Relaxed point defects in Zr2Sn (P63/mmc)

Each is one defect in a periodic cell, named by the atoms that it adds and removes. Nearby atoms may have rearranged, and its site needn't be the most stable one. Unless it was free, the lattice is the bulk crystal's, which may come from another functional.

One interstitial O atom (OSn24Zr48), relaxed in PBEsol with the lattice free:
73
Lattice="-4.9867 -8.7595 0.0001 -9.9735 0 0 0 0.0001 -17.7626" pbc="T T T"
O -4.985 -7.725 -16.307
Zr -12.754 -7.246 -16.307
Zr -7.19 -7.246 -16.307
Sn -9.972 -5.951 -16.307
Sn -4.985 -5.307 -16.306
Zr -9.972 -3.032 -16.307
Zr -4.985 -2.57 -16.311
Sn -7.55 -1.428 -16.307
Sn -2.421 -1.428 -16.307
Zr -9.972 -8.71 -14.807
Zr -12.479 -4.404 -14.809
Zr -7.465 -4.404 -14.809
Zr -9.972 -0.233 -14.663
Sn -12.492 -7.332 -13.349
Sn -7.452 -7.332 -13.349
Zr -9.972 -5.879 -13.328
Zr -4.985 -5.83 -13.319
Sn -9.972 -2.99 -13.312
Sn -4.985 -2.927 -13.35
Zr -7.47 -1.481 -13.319
Zr -2.5 -1.481 -13.319
Zr -12.467 -4.41 -11.852
Zr -7.477 -4.41 -11.852
Zr -4.985 -0.027 -11.856
Zr -9.972 -0.04 -11.785
Zr -12.458 -7.319 -10.376
Zr -7.485 -7.319 -10.376
Sn -9.972 -5.854 -10.379
Sn -4.985 -5.859 -10.373
Zr -9.972 -2.946 -10.354
Zr -4.985 -2.946 -10.383
Sn -7.476 -1.476 -10.374
Sn -2.494 -1.476 -10.374
Zr -12.468 -4.407 -8.899
Zr -7.476 -4.407 -8.899
Zr -9.972 -0.024 -8.898
Zr -4.985 -0.03 -8.905
Sn -12.465 -7.324 -7.426
Sn -7.479 -7.324 -7.426
Zr -9.972 -5.851 -7.426
Zr -4.985 -5.849 -7.426
Sn -9.972 -2.95 -7.426
Sn -4.985 -2.944 -7.426
Zr -7.476 -1.47 -7.426
Zr -2.495 -1.47 -7.426
Zr -12.468 -4.407 -5.953
Zr -7.476 -4.407 -5.953
Zr -9.972 -0.024 -5.953
Zr -4.985 -0.03 -5.947
Zr -12.458 -7.319 -4.475
Zr -7.485 -7.319 -4.475
Sn -9.972 -5.854 -4.472
Sn -4.985 -5.859 -4.478
Zr -9.972 -2.946 -4.498
Zr -4.985 -2.946 -4.471
Sn -7.476 -1.476 -4.478
Sn -2.494 -1.476 -4.478
Zr -9.972 -0.04 -3.066
Zr -12.466 -4.41 -3
Zr -7.477 -4.41 -3
Zr -4.985 -0.027 -2.996
Sn -12.492 -7.331 -1.502
Sn -7.452 -7.332 -1.502
Zr -9.972 -5.879 -1.523
Zr -4.985 -5.829 -1.531
Sn -9.972 -2.989 -1.54
Sn -4.985 -2.927 -1.505
Zr -7.47 -1.481 -1.533
Zr -2.5 -1.481 -1.533
Zr -9.972 -0.233 -0.189
Zr -9.972 -8.709 -0.046
Zr -12.479 -4.403 -0.043
Zr -7.465 -4.403 -0.043
